Relaxed structures from a DFT study of a free-standing (101) film of 5 cation layers cut from tetragonal (P42/nmc) HfO2; indexed on a 3.6 × 3.6 × 5.2 Å cell, with 1 HF taken up on each face per 45 Å² cell

They can include metastable forms, forms that only their symmetry keeps from distorting, and reference structures, such as a clean host or a free molecule. Many lattices were held, and may come from another functional. Learned potentials proposed many of the starting structures, and made any amorphous part.

A film (2 F, 2 H, 20 Hf and 40 O atoms), relaxed in r2SCAN+rVV10:
64
Lattice="7.1306 0 0 3.5653 6.2695 0 0 0 29.7" pbc="T T F"
F 2.068 1.349 7
H 3.577 0.333 7.12
O 4.117 0.011 7.859
O 7.059 0.237 8.344
O 5.321 3.647 8.358
O 8.967 3.686 8.432
Hf 1.674 1.506 8.898
Hf 3.591 4.577 8.96
Hf 5.38 1.376 9.117
Hf 7.149 4.539 9.087
O 3.528 2.108 9.639
O 7.131 2.42 9.617
O 5.591 5.884 9.77
O 8.761 5.78 9.968
O 3.67 4.421 10.964
O 7.073 4.394 11.151
O 5.395 1.667 11.279
O 1.729 1.611 11.388
Hf 3.553 2.503 11.891
Hf 7.135 2.518 11.947
Hf 5.369 5.672 11.876
Hf 8.899 5.645 11.976
O 3.592 0.296 12.491
O 7.108 0.197 12.562
O 5.283 3.759 12.797
O 8.988 3.765 12.761
O 3.535 2.34 13.996
O 7.163 2.367 13.976
O 5.373 5.904 14.225
O 8.888 5.849 14.284
Hf 7.131 0.465 14.838
Hf 5.349 3.594 14.833
Hf 3.566 0.481 14.867
Hf 8.915 3.611 14.862
O 3.592 4.496 15.416
O 7.106 4.441 15.475
O 1.752 1.709 15.724
O 5.379 1.735 15.703
O 3.631 0.317 16.903
O 7.057 0.311 16.938
O 8.937 3.879 17.138
O 5.323 3.779 17.209
Hf 3.581 4.7 17.724
Hf 1.78 1.558 17.753
Hf 5.362 1.572 17.809
Hf 7.111 4.673 17.823
O 7.186 2.465 18.312
O 3.52 2.409 18.421
O 5.407 5.952 18.548
O 8.81 5.925 18.735
O 3.719 4.565 19.731
O 6.89 4.461 19.93
O 1.783 1.656 20.083
O 5.387 1.968 20.061
Hf 3.535 2.7 20.583
Hf 5.33 5.806 20.613
Hf 8.889 5.768 20.739
Hf 7.24 2.571 20.802
O 3.593 0.429 21.342
O 7.079 0.389 21.268
O 8.986 3.839 21.356
O 4.799 4.064 21.84
H 5.337 3.743 22.58
F 6.848 2.727 22.7
